Relaxed surfaces of K2VSbS4Se (Pnma)

Miller indices refer to the conventional cell with roughly a = 12.5 Å, b = 9.1 Å, c = 8.9 Å. A slab's termination, or an adsorbate's site, needn't be the most stable one. Unless it was free, the lattice is the bulk crystal's, which may come from another functional.

A (011) slab (16 K, 32 S, 8 Sb, 8 Se and 8 V atoms), relaxed in r2SCAN+rVV10:
72
Lattice="12.3221 0 0 0 12.7642 0 0 0 26.744" pbc="T T F"
Se 2.637 0.835 7.727
Se 3.524 7.217 7.727
K 3.968 3.905 7.928
K 2.193 10.287 7.928
S 6.18 1.475 8.496
Sb 0.432 1.602 8.466
S 0.655 4.129 8.533
S 12.303 7.857 8.496
Sb 5.729 7.984 8.466
S 5.506 10.511 8.533
S 9.379 2.376 9.401
S 6.818 4.875 9.351
S 9.104 8.758 9.401
S 11.665 11.257 9.351
K 10.097 5.571 9.461
K 8.386 11.953 9.461
V 7.331 2.74 9.681
V 11.152 9.122 9.681
V 1.143 3.79 10.661
V 5.018 10.172 10.661
K 3.923 0.931 10.882
K 2.238 7.313 10.882
S 0.611 1.668 10.985
S 3.195 4.111 11.031
S 5.55 8.05 10.985
S 2.966 10.493 11.031
S 6.793 2.448 11.815
S 11.69 8.83 11.815
S 0.01 5.022 11.905
Sb 6.612 4.968 11.892
Sb 11.871 11.35 11.892
S 6.151 11.404 11.905
K 10.094 2.548 12.534
K 8.389 8.93 12.534
Se 8.878 5.654 12.575
Se 9.605 12.036 12.575
Se 3.444 0.81 14.169
K 2.228 3.915 14.21
Se 2.717 7.192 14.169
K 3.933 10.297 14.21
S 12.312 1.441 14.839
S 6.171 7.823 14.839
Sb 5.71 1.496 14.852
S 5.529 4.016 14.929
Sb 0.451 7.878 14.852
S 0.632 10.398 14.929
S 9.127 2.353 15.713
S 9.356 8.735 15.713
S 11.711 4.795 15.759
S 6.772 11.178 15.759
K 8.399 5.532 15.862
K 10.084 11.914 15.862
V 11.179 2.674 16.083
V 7.304 9.056 16.083
V 4.991 3.724 17.063
V 1.17 10.106 17.063
K 2.225 0.892 17.283
S 2.943 4.088 17.343
K 3.936 7.274 17.283
S 3.218 10.47 17.343
S 5.504 1.589 17.393
S 0.657 7.971 17.393
S 11.667 2.335 18.211
S 6.142 4.988 18.248
S 6.816 8.717 18.211
S 0.019 11.371 18.248
Sb 11.89 4.862 18.278
Sb 6.593 11.244 18.278
K 8.354 2.559 18.816
K 10.129 8.941 18.816
Se 9.685 5.629 19.017
Se 8.798 12.011 19.017

A (011) slab with H added as an adsorbate (1 H, 16 K, 32 S, 8 Sb, 8 Se and 8 V atoms, net moment 1 μB), relaxed in r2SCAN+rVV10 with the first 36 atoms held:
73
Lattice="12.3221 0 0 0 12.7642 0 0 0 26.744" pbc="T T F"
Se 2.637 0.835 6.477
Se 3.524 7.217 6.477
K 3.968 3.905 6.678
K 2.193 10.287 6.678
S 6.18 1.475 7.246
Sb 0.432 1.602 7.216
S 12.303 7.857 7.246
Sb 5.729 7.984 7.216
S 0.655 4.129 7.283
S 5.506 10.511 7.283
S 6.818 4.875 8.101
S 11.665 11.257 8.101
S 9.379 2.376 8.151
K 10.097 5.571 8.211
S 9.104 8.758 8.151
K 8.386 11.953 8.211
V 7.331 2.74 8.431
V 11.152 9.122 8.431
V 1.143 3.79 9.411
V 5.018 10.172 9.411
K 3.923 0.931 9.632
K 2.238 7.313 9.632
S 0.611 1.668 9.735
S 5.55 8.05 9.735
S 3.195 4.111 9.781
S 2.966 10.493 9.781
S 6.793 2.448 10.565
Sb 6.612 4.968 10.642
S 11.69 8.83 10.565
Sb 11.871 11.35 10.642
S 0.01 5.022 10.655
S 6.151 11.404 10.655
K 10.094 2.548 11.284
Se 8.878 5.654 11.325
K 8.389 8.93 11.284
Se 9.605 12.036 11.325
Se 3.424 0.819 12.926
Se 2.697 7.236 12.921
K 3.948 10.308 12.921
K 2.202 3.953 12.955
Sb 5.686 1.52 13.608
S 12.287 1.487 13.584
Sb 0.42 7.943 13.593
S 6.169 7.865 13.587
S 5.498 4.04 13.686
S 0.68 10.438 13.715
S 9.09 2.375 14.455
S 11.667 4.829 14.508
S 9.356 8.758 14.495
S 6.797 11.22 14.49
K 8.379 5.556 14.61
K 10.101 11.94 14.604
V 11.139 2.708 14.83
V 7.305 9.093 14.836
V 4.959 3.746 15.817
V 1.011 10.101 15.937
K 2.141 0.951 16.003
K 3.923 7.255 15.964
S 5.465 1.612 16.149
S 2.91 4.113 16.094
S 3.25 10.564 16.124
S 0.599 7.926 16.155
S 11.623 2.367 16.956
Sb 11.855 4.9 17.02
S 6.109 5.013 17.001
S 6.779 8.777 16.96
Sb 6.609 11.314 17.002
S 12.255 11.443 17.115
H 3.436 10.307 17.435
K 8.33 2.597 17.56
K 10.064 8.952 17.621
Se 9.646 5.652 17.772
Se 8.802 12.059 17.769

A (011) slab with H added as an adsorbate (1 H, 16 K, 32 S, 8 Sb, 8 Se and 8 V atoms, net moment 1 μB), relaxed in r2SCAN+rVV10 with the first 36 atoms held:
73
Lattice="12.3221 0 0 0 12.7642 0 0 0 26.744" pbc="T T F"
Se 2.637 0.835 6.477
Se 3.524 7.217 6.477
K 3.968 3.905 6.678
K 2.193 10.287 6.678
S 6.18 1.475 7.246
Sb 0.432 1.602 7.216
S 12.303 7.857 7.246
Sb 5.729 7.984 7.216
S 0.655 4.129 7.283
S 5.506 10.511 7.283
S 6.818 4.875 8.101
S 11.665 11.257 8.101
S 9.379 2.376 8.151
K 10.097 5.571 8.211
S 9.104 8.758 8.151
K 8.386 11.953 8.211
V 7.331 2.74 8.431
V 11.152 9.122 8.431
V 1.143 3.79 9.411
V 5.018 10.172 9.411
K 3.923 0.931 9.632
K 2.238 7.313 9.632
S 0.611 1.668 9.735
S 5.55 8.05 9.735
S 3.195 4.111 9.781
S 2.966 10.493 9.781
S 6.793 2.448 10.565
Sb 6.612 4.968 10.642
S 11.69 8.83 10.565
Sb 11.871 11.35 10.642
S 0.01 5.022 10.655
S 6.151 11.404 10.655
K 10.094 2.548 11.284
Se 8.878 5.654 11.325
K 8.389 8.93 11.284
Se 9.605 12.036 11.325
Se 3.444 0.844 12.943
Se 2.673 7.238 12.914
K 2.222 3.959 12.955
K 3.987 10.338 12.972
Sb 5.706 1.531 13.642
S 12.304 1.502 13.621
Sb 0.425 7.939 13.607
S 6.117 7.922 13.566
S 5.51 4.065 13.69
S 0.656 10.461 13.698
S 9.112 2.392 14.494
S 11.68 4.855 14.518
S 9.426 8.821 14.483
K 10.114 11.946 14.541
K 8.364 5.633 14.589
V 7.339 9.103 14.821
S 6.77 11.355 14.764
V 11.161 2.733 14.859
V 4.965 3.798 15.819
V 1.169 10.174 15.829
K 2.209 0.973 16.034
K 3.976 7.351 15.987
S 2.915 4.164 16.092
S 3.226 10.547 16.117
S 5.484 1.671 16.178
S 0.668 8.047 16.156
S 11.654 2.414 16.991
Sb 11.892 4.942 17.03
S 6.113 5.076 16.998
S 12.31 11.434 17.001
S 6.767 8.859 17.068
Sb 6.191 11.218 17.112
K 8.308 2.762 17.545
K 10.11 8.969 17.531
Se 9.694 5.717 17.791
Se 8.616 12.146 17.809
H 8.403 12.006 19.257

A (011) slab with H added as an adsorbate (1 H, 16 K, 32 S, 8 Sb, 8 Se and 8 V atoms, net moment 1 μB), relaxed in r2SCAN+rVV10 with the first 36 atoms held:
73
Lattice="12.3221 0 0 0 12.7642 0 0 0 26.744" pbc="T T F"
Se 2.637 0.835 6.477
Se 3.524 7.217 6.477
K 3.968 3.905 6.678
K 2.193 10.287 6.678
S 6.18 1.475 7.246
Sb 0.432 1.602 7.216
S 12.303 7.857 7.246
Sb 5.729 7.984 7.216
S 0.655 4.129 7.283
S 5.506 10.511 7.283
S 6.818 4.875 8.101
S 11.665 11.257 8.101
S 9.379 2.376 8.151
K 10.097 5.571 8.211
S 9.104 8.758 8.151
K 8.386 11.953 8.211
V 7.331 2.74 8.431
V 11.152 9.122 8.431
V 1.143 3.79 9.411
V 5.018 10.172 9.411
K 3.923 0.931 9.632
K 2.238 7.313 9.632
S 0.611 1.668 9.735
S 5.55 8.05 9.735
S 3.195 4.111 9.781
S 2.966 10.493 9.781
S 6.793 2.448 10.565
Sb 6.612 4.968 10.642
S 11.69 8.83 10.565
Sb 11.871 11.35 10.642
S 0.01 5.022 10.655
S 6.151 11.404 10.655
K 10.094 2.548 11.284
Se 8.878 5.654 11.325
K 8.389 8.93 11.284
Se 9.605 12.036 11.325
Se 2.693 7.224 12.916
Se 3.448 0.852 12.955
K 2.208 3.954 12.964
K 4.001 10.337 12.967
Sb 5.711 1.556 13.639
Sb 0.443 7.927 13.599
S 6.126 7.909 13.579
S 12.29 1.498 13.665
S 5.504 4.088 13.685
S 0.677 10.45 13.668
S 11.65 4.842 14.533
S 9.442 8.796 14.466
K 10.149 11.893 14.496
S 9.097 2.346 14.589
K 8.367 5.627 14.595
S 6.798 11.359 14.667
V 7.36 9.109 14.805
V 11.149 2.722 14.913
V 4.973 3.828 15.818
V 1.176 10.186 15.805
K 3.995 7.389 16.005
K 2.223 0.993 16.06
S 2.922 4.184 16.095
S 0.68 8.061 16.148
S 3.227 10.57 16.104
S 5.511 1.706 16.179
H 8.786 0.246 16.635
S 11.664 2.442 17.044
Sb 11.895 4.973 17.04
S 6.115 5.121 16.988
Sb 6.241 11.309 17.024
S 12.31 11.458 16.959
S 6.818 8.948 17.066
K 10.126 9.039 17.513
K 8.285 2.869 17.681
Se 9.713 5.781 17.806
Se 8.628 12.251 17.885

A (011) slab (16 K, 32 S, 8 Sb, 8 Se and 8 V atoms), relaxed in HSE06+D4 with the first 36 atoms held:
72
Lattice="12.3221 0 0 0 12.7642 0 0 0 26.744" pbc="T T F"
Se 2.637 0.835 6.477
Se 3.524 7.217 6.477
K 3.968 3.905 6.678
K 2.193 10.287 6.678
S 6.18 1.475 7.246
Sb 0.432 1.602 7.216
S 12.303 7.857 7.246
Sb 5.729 7.984 7.216
S 0.655 4.129 7.283
S 5.506 10.511 7.283
S 6.818 4.875 8.101
S 11.665 11.257 8.101
S 9.379 2.376 8.151
K 10.097 5.571 8.211
S 9.104 8.758 8.151
K 8.386 11.953 8.211
V 7.331 2.74 8.431
V 11.152 9.122 8.431
V 1.143 3.79 9.411
V 5.018 10.172 9.411
K 3.923 0.931 9.632
K 2.238 7.313 9.632
S 0.611 1.668 9.735
S 5.55 8.05 9.735
S 3.195 4.111 9.781
S 2.966 10.493 9.781
S 6.793 2.448 10.565
Sb 6.612 4.968 10.642
S 11.69 8.83 10.565
Sb 11.871 11.35 10.642
S 0.01 5.022 10.655
S 6.151 11.404 10.655
K 10.094 2.548 11.284
Se 8.878 5.654 11.325
K 8.389 8.93 11.284
Se 9.605 12.036 11.325
Se 3.477 0.862 12.933
Se 2.684 7.244 12.933
K 2.258 3.962 12.951
K 3.903 10.344 12.951
Sb 5.738 1.543 13.616
S 12.312 1.492 13.603
Sb 0.423 7.925 13.616
S 6.171 7.875 13.603
S 5.548 4.047 13.675
S 0.613 10.43 13.675
S 9.164 2.395 14.475
S 11.718 4.831 14.467
S 9.319 8.777 14.475
S 6.765 11.213 14.467
K 8.42 5.569 14.596
K 10.063 11.951 14.596
V 11.196 2.724 14.825
V 7.288 9.106 14.825
V 5.008 3.757 15.796
V 1.153 10.139 15.796
K 2.249 0.928 16.031
K 3.912 7.31 16.031
S 5.519 1.638 16.139
S 2.98 4.119 16.077
S 0.642 8.02 16.139
S 3.181 10.501 16.077
S 11.703 2.406 16.939
S 6.78 8.788 16.939
Sb 11.925 4.918 16.964
S 6.138 5.013 16.972
Sb 6.558 11.3 16.964
S 0.023 11.395 16.972
K 8.385 2.587 17.577
K 10.098 8.97 17.577
Se 9.717 5.655 17.717
Se 8.766 12.037 17.717

A (011) slab with H added as an adsorbate (1 H, 16 K, 32 S, 8 Sb, 8 Se and 8 V atoms, net moment 1 μB), relaxed in HSE06+D4 with the first 36 atoms held:
73
Lattice="12.3221 0 0 0 12.7642 0 0 0 26.744" pbc="T T F"
Se 2.637 0.835 6.477
Se 3.524 7.217 6.477
K 3.968 3.905 6.678
K 2.193 10.287 6.678
S 6.18 1.475 7.246
Sb 0.432 1.602 7.216
S 12.303 7.857 7.246
Sb 5.729 7.984 7.216
S 0.655 4.129 7.283
S 5.506 10.511 7.283
S 6.818 4.875 8.101
S 11.665 11.257 8.101
S 9.379 2.376 8.151
K 10.097 5.571 8.211
S 9.104 8.758 8.151
K 8.386 11.953 8.211
V 7.331 2.74 8.431
V 11.152 9.122 8.431
V 1.143 3.79 9.411
V 5.018 10.172 9.411
K 3.923 0.931 9.632
K 2.238 7.313 9.632
S 0.611 1.668 9.735
S 5.55 8.05 9.735
S 3.195 4.111 9.781
S 2.966 10.493 9.781
S 6.793 2.448 10.565
Sb 6.612 4.968 10.642
S 11.69 8.83 10.565
Sb 11.871 11.35 10.642
S 0.01 5.022 10.655
S 6.151 11.404 10.655
K 10.094 2.548 11.284
Se 8.878 5.654 11.325
K 8.389 8.93 11.284
Se 9.605 12.036 11.325
Se 3.454 0.856 12.937
Se 2.67 7.267 12.935
K 3.927 10.33 12.91
K 2.225 3.98 12.953
Sb 5.712 1.549 13.615
S 12.284 1.514 13.601
S 6.174 7.89 13.602
Sb 0.396 7.968 13.599
S 5.511 4.052 13.682
S 0.661 10.446 13.717
S 9.123 2.394 14.465
S 11.676 4.837 14.487
S 9.319 8.777 14.505
S 6.787 11.228 14.467
K 8.393 5.569 14.6
K 10.087 11.954 14.595
V 11.153 2.729 14.829
V 7.288 9.114 14.835
V 4.973 3.749 15.803
V 0.987 10.102 15.934
K 2.16 0.959 16.006
K 3.908 7.267 15.969
S 5.482 1.627 16.138
S 2.945 4.11 16.086
S 0.581 7.933 16.145
S 3.227 10.569 16.093
S 11.645 2.394 16.942
S 6.755 8.803 16.946
Sb 11.882 4.909 16.979
S 6.104 5.003 16.982
Sb 6.574 11.322 16.958
S 12.258 11.443 17.107
H 3.394 10.401 17.415
K 8.35 2.596 17.572
K 10.038 8.951 17.638
Se 9.671 5.646 17.734
Se 8.769 12.051 17.729

A (011) slab with H added as an adsorbate (1 H, 16 K, 32 S, 8 Sb, 8 Se and 8 V atoms, net moment 1 μB), relaxed in HSE06+D4 with the first 36 atoms held:
73
Lattice="12.3221 0 0 0 12.7642 0 0 0 26.744" pbc="T T F"
Se 2.637 0.835 6.477
Se 3.524 7.217 6.477
K 3.968 3.905 6.678
K 2.193 10.287 6.678
S 6.18 1.475 7.246
Sb 0.432 1.602 7.216
S 12.303 7.857 7.246
Sb 5.729 7.984 7.216
S 0.655 4.129 7.283
S 5.506 10.511 7.283
S 6.818 4.875 8.101
S 11.665 11.257 8.101
S 9.379 2.376 8.151
K 10.097 5.571 8.211
S 9.104 8.758 8.151
K 8.386 11.953 8.211
V 7.331 2.74 8.431
V 11.152 9.122 8.431
V 1.143 3.79 9.411
V 5.018 10.172 9.411
K 3.923 0.931 9.632
K 2.238 7.313 9.632
S 0.611 1.668 9.735
S 5.55 8.05 9.735
S 3.195 4.111 9.781
S 2.966 10.493 9.781
S 6.793 2.448 10.565
Sb 6.612 4.968 10.642
S 11.69 8.83 10.565
Sb 11.871 11.35 10.642
S 0.01 5.022 10.655
S 6.151 11.404 10.655
K 10.094 2.548 11.284
Se 8.878 5.654 11.325
K 8.389 8.93 11.284
Se 9.605 12.036 11.325
Se 2.689 7.274 12.914
Se 3.572 0.923 12.957
K 2.33 3.978 12.965
K 3.905 10.396 12.951
S 0.007 1.47 13.599
Sb 0.421 7.932 13.592
S 6.176 7.861 13.6
Sb 5.846 1.593 13.668
S 0.601 10.434 13.681
S 5.606 4.071 13.863
S 9.189 2.387 14.503
S 11.751 4.809 14.476
K 8.506 5.585 14.511
S 9.327 8.767 14.479
S 6.759 11.191 14.498
K 10.059 11.931 14.602
V 11.226 2.697 14.833
V 7.29 9.084 14.833
V 1.141 10.119 15.801
K 2.277 0.891 16.02
V 4.949 3.729 15.987
K 3.899 7.314 15.989
S 2.898 4.093 16.125
S 0.624 7.996 16.119
S 3.171 10.47 16.083
S 5.543 1.58 16.179
S 11.731 2.368 16.95
S 6.778 8.738 16.94
Sb 11.909 4.874 16.963
Sb 6.548 11.253 16.99
S 0.015 11.37 16.987
H 7.244 5.223 17.128
S 5.943 5.092 17.491
K 10.096 8.928 17.582
K 8.45 2.445 17.654
Se 9.667 5.6 17.686
Se 8.771 11.96 17.746
